Relaxed structures: Pm-3m PrHg(110) on Ia-3 Dy2O3(110)

4 cells of PrHg(110) on 1 of Dy2O3(110), with [1-1-2] along [1-1-1]; the film is strained by −2.3% and −2.3% in the plane and +2.7% along its normal. The learned potential PET-MAD placed the film on the substrate, for up to three pairs of terminations. DFT then relaxed up to 6 Å on each side of the interface, with the rest of the substrate held and the rest of the film rigid, and the same atoms of each slab alone.

The interface (40 Dy, 20 Hg, 60 O and 20 Pr atoms), relaxed in r2SCAN+rVV10:
140
Lattice="9.1537 0 0 -3.0512 8.6302 0 0 0 44.8" pbc="T T F"
O 0.855 4.252 6.744
O 3.824 2.335 6.805
Dy 4.31 0.214 6.93
O 6.643 5.915 6.962
O 2.444 6.97 7.002
Dy 1.538 2.22 7.11
Dy 4.603 6.518 7.14
O -0.663 1.954 7.313
Dy -1.241 4.162 7.288
O 2.265 0.017 7.352
Dy 1.72 5.336 8.455
O 4.033 5.219 8.732
O 5.244 7.819 8.693
O 5.243 0.812 8.754
Dy 4.401 2.991 8.845
Dy -1.712 7.254 8.768
O 2.08 3.1 9.03
O 6.592 3.377 8.99
O -0.466 5.39 8.99
Dy 7.465 1.255 9.095
O -0.734 8.53 10.405
O 2.052 6.427 10.48
Dy 4.372 6.618 10.525
O -0.462 2.306 10.67
Dy -1.512 4.323 10.744
Dy 4.572 0 10.757
O 6.577 6.33 10.808
Dy 1.731 2.022 10.973
O 4.048 2.21 10.973
O 6.841 0.073 11.068
O 6.577 3.229 12.445
Dy -1.329 7.412 12.369
O -0.475 5.248 12.534
O 4.048 5.572 12.456
Dy 7.825 1.357 12.61
Dy 1.722 5.672 12.61
O 2.054 3.459 12.687
O 0.852 0.805 12.775
O 0.852 7.831 12.765
Dy 4.38 3.375 12.851
Dy 7.432 4.454 14.238
O -2.324 6.708 14.248
O 3.904 8.624 14.159
O 3.779 1.839 14.39
Dy 1.526 2.158 14.479
Dy 4.577 6.473 14.479
O -0.727 2.476 14.567
O 2.324 6.237 14.71
Dy 1.722 8.491 14.72
O 5.25 4.321 14.799
Dy 7.825 0.94 16.106
O 2.199 3.51 16.182
O -0.852 5.114 16.193
O 0.997 0.856 16.271
Dy 4.38 2.958 16.347
Dy -1.722 7.273 16.347
O 0.475 7.698 16.424
O 5.628 1.086 16.512
O 5.106 7.374 16.502
Dy 1.329 5.533 16.588
O 5.375 4.233 17.896
O 8.157 2.112 17.985
Dy 1.329 2.297 17.975
O 2.577 6.612 18.127
Dy 4.577 0 18.216
Dy -1.526 4.315 18.216
O 3.526 2.018 18.304
O -2.054 6.518 18.447
O 0.727 4.397 18.535
Dy 4.774 6.334 18.456
Dy 4.774 3.09 19.846
O 1.004 1.251 19.92
O 0.479 7.555 19.934
O 5.624 0.922 20.027
Dy 7.825 1.346 20.062
Dy 1.722 5.677 20.092
O 6.954 3.509 20.22
O 3.892 5.112 20.243
O 5.098 7.769 20.154
Dy -1.73 7.697 20.295
O 3.798 2.379 21.73
O 0.883 4.301 21.661
Dy 4.39 0.132 21.759
O 6.812 6.17 21.836
Dy 1.546 2.162 21.966
Dy 4.542 6.448 21.979
O 8.447 1.897 22.145
O 2.301 6.783 22.055
Dy -1.326 4.175 22.176
O 2.204 0.003 22.269
Dy 1.682 5.21 23.608
O 3.973 5.177 23.717
Dy -1.717 7.299 23.702
O 5.239 7.731 23.712
O 5.173 0.789 23.824
Dy 4.417 3.019 23.811
O 6.646 3.314 23.81
Dy 7.347 1.124 23.875
O -0.552 5.438 23.904
O 2.064 3.01 23.981
Pr 4.577 6.436 25.732
Pr 7.604 4.355 25.84
Pr 4.632 0.086 26.154
Pr 1.566 2.318 26.188
Hg 1.6 5.55 26.735
Hg -1.487 7.72 26.721
Hg 7.717 1.179 26.824
Hg 4.595 3.255 26.853
Hg 6.099 5.432 28.681
Hg 3.074 7.611 28.82
Hg 3.079 1.156 28.929
Hg 0.007 3.278 28.885
Pr 3.062 4.429 29.346
Pr -0.029 6.505 29.293
Pr -3.03 8.612 29.346
Pr 6.157 2.224 29.369
Pr 4.605 0.069 32.022
Hg 7.656 1.147 32.022
Pr 1.553 2.226 32.022
Hg 4.605 3.305 32.022
Pr -1.498 4.384 32.022
Hg 1.553 5.462 32.022
Pr 4.605 6.541 32.022
Hg -1.498 7.62 32.022
Pr 0.031 0.062 34.757
Pr 6.134 2.22 34.757
Pr 3.082 4.377 34.757
Pr 0.031 6.535 34.757
Hg 3.086 1.142 35.193
Hg 0.035 3.3 35.193
Hg 6.137 5.457 35.193
Hg 3.086 7.615 35.193
Hg 7.657 1.142 37.5
Hg 4.605 3.3 37.5
Hg 1.554 5.457 37.5
Hg -1.497 7.615 37.5
Pr 4.602 0.064 37.906
Pr 1.551 2.222 37.906
Pr -1.5 4.379 37.906
Pr 4.602 6.537 37.906

The strained slab of Pm-3m PrHg(110) alone (20 Hg and 20 Pr atoms), relaxed in r2SCAN+rVV10:
40
Lattice="9.1537 0 0 -3.0512 8.6302 0 0 0 25.6" pbc="T T F"
Pr 4.579 0.046 7.148
Pr 1.528 2.204 7.148
Pr -1.523 4.361 7.148
Pr 4.579 6.519 7.148
Hg 7.63 1.125 7.466
Hg 4.579 3.282 7.466
Hg 1.528 5.44 7.466
Hg -1.523 7.598 7.466
Hg 3.054 1.125 9.745
Hg 0.003 3.283 9.745
Hg 6.105 5.441 9.745
Hg 3.054 7.598 9.745
Pr 0.003 0.046 10.096
Pr 6.106 2.204 10.096
Pr 3.054 4.361 10.096
Pr 0.003 6.519 10.096
Pr 4.576 0.046 12.773
Hg 7.628 1.125 12.773
Pr 1.525 2.204 12.773
Hg 4.576 3.283 12.773
Pr -1.526 4.362 12.773
Hg 1.525 5.44 12.773
Pr 4.576 6.519 12.773
Hg -1.526 7.598 12.773
Pr 0.003 0.04 15.508
Pr 6.105 2.197 15.508
Pr 3.054 4.355 15.508
Pr 0.003 6.513 15.508
Hg 3.058 1.12 15.944
Hg 0.006 3.278 15.944
Hg 6.109 5.435 15.944
Hg 3.058 7.593 15.944
Hg 7.628 1.12 18.251
Hg 4.577 3.278 18.251
Hg 1.526 5.435 18.251
Hg -1.525 7.593 18.251
Pr 4.574 0.042 18.657
Pr 1.523 2.199 18.657
Pr -1.528 4.357 18.657
Pr 4.574 6.514 18.657

The interface (40 Dy, 20 Hg, 60 O and 20 Pr atoms), relaxed in r2SCAN+rVV10:
140
Lattice="9.1537 0 0 -3.0512 8.6302 0 0 0 44.8" pbc="T T F"
O 5.145 0.819 6.808
O 5.414 7.994 6.819
Dy 1.732 5.115 6.851
O 3.921 5.131 6.891
O -0.434 5.513 7.016
Dy 4.372 2.923 7.053
O 2.042 3.065 7.14
Dy -1.75 7.255 7.07
Dy 7.298 1.181 7.23
O 6.482 3.267 7.204
Dy 4.388 6.594 8.434
O -0.758 8.537 8.438
O 2.034 6.392 8.564
O -0.49 2.267 8.723
Dy -1.495 4.277 8.689
O 6.594 6.322 8.842
Dy 1.499 8.612 8.755
Dy 1.683 2.012 9.041
O 6.784 0.093 9.09
O 4.015 2.174 9.08
O 6.587 3.245 10.504
O 4.064 5.603 10.48
Dy -1.329 7.393 10.455
O -0.474 5.253 10.587
Dy 7.806 1.363 10.666
Dy 1.725 5.671 10.682
O 0.847 0.788 10.842
O 2.048 3.466 10.752
O 0.833 7.826 10.825
Dy 4.392 3.39 10.905
O 3.904 8.624 12.217
Dy 7.432 4.454 12.296
O -2.324 6.708 12.306
O 3.779 1.839 12.448
Dy 1.526 2.158 12.537
Dy 4.577 6.473 12.537
O -0.727 2.476 12.626
O 2.324 6.237 12.768
Dy 1.722 8.491 12.778
O 5.25 4.321 12.857
Dy 7.825 0.94 14.165
O 2.199 3.51 14.24
O 0.997 0.856 14.329
O -0.852 5.114 14.251
Dy 4.38 2.958 14.405
Dy -1.722 7.273 14.405
O 0.475 7.698 14.482
O 5.628 1.086 14.571
Dy 1.329 5.533 14.646
O 5.106 7.374 14.56
O 8.157 2.112 16.043
Dy 1.329 2.297 16.033
O 5.375 4.233 15.954
O 2.577 6.612 16.186
Dy 4.577 0 16.274
Dy -1.526 4.315 16.274
O 3.526 2.018 16.363
Dy 4.774 6.334 16.515
O -2.054 6.518 16.505
O 0.727 4.397 16.594
Dy 4.774 3.097 17.902
O 0.997 1.256 17.988
O 0.475 7.545 17.977
O 5.628 0.932 18.066
Dy 7.825 1.357 18.142
Dy 1.722 5.672 18.142
O 5.106 7.774 18.219
O 6.955 3.516 18.297
O 3.904 5.12 18.308
Dy -1.722 7.691 18.383
O 0.861 4.325 19.702
Dy 4.37 0.144 19.769
O 3.78 2.399 19.777
O 6.838 6.159 19.933
Dy 1.53 2.17 19.982
Dy 4.58 6.466 20.014
O 2.324 6.8 20.119
O 8.435 1.925 20.229
Dy -1.312 4.177 20.221
O 2.195 0.018 20.359
O 5.196 0.804 21.737
Dy 1.739 5.28 21.685
O 5.25 7.793 21.731
O 4.033 5.184 21.807
Dy 4.377 2.977 21.887
O 6.592 3.374 21.936
Dy -1.729 7.263 21.919
O 2.046 3.071 22.003
O -0.467 5.381 22.04
Dy 7.406 1.18 22.101
Dy 4.387 6.611 23.532
Dy -1.493 4.28 23.629
O -0.805 8.502 23.583
O -0.542 2.193 23.673
O 2.047 6.378 23.662
Dy 1.505 8.609 23.74
Dy 1.679 1.973 23.838
O 6.585 6.228 23.763
O 6.786 0.054 23.941
O 3.996 2.224 23.947
Pr -1.657 7.404 25.676
Pr 7.693 1.091 25.807
Pr 1.57 5.513 25.932
Pr 4.51 3.054 26.1
Hg 7.644 4.265 26.702
Hg 4.537 6.334 26.688
Hg 1.503 2.213 26.808
Hg 1.429 8.562 26.798
Hg -0.011 6.407 28.738
Hg 6.051 8.573 28.677
Hg 6.06 2.053 28.839
Hg 2.984 4.251 28.843
Pr 2.951 0.983 29.318
Pr -0.092 3.172 29.329
Pr 6.1 5.353 29.272
Pr 3.052 7.472 29.274
Pr 7.583 1.015 31.992
Hg 1.481 2.094 31.992
Pr 4.532 3.173 31.992
Hg 7.583 4.252 31.992
Pr 1.481 5.33 31.992
Hg 4.532 6.409 31.992
Pr -1.57 7.488 31.992
Hg 1.481 8.567 31.992
Pr 3.01 1.009 34.728
Pr -0.041 3.166 34.728
Pr 6.061 5.324 34.728
Pr 3.01 7.481 34.728
Hg 6.065 2.089 35.163
Hg 3.013 4.247 35.163
Hg -0.038 6.404 35.163
Hg 6.065 8.562 35.163
Hg 1.482 2.089 37.471
Hg 7.584 4.247 37.471
Hg 4.533 6.404 37.471
Hg 1.482 8.562 37.471
Pr 7.581 1.011 37.877
Pr 4.53 3.168 37.877
Pr 1.479 5.326 37.877
Pr -1.572 7.483 37.877
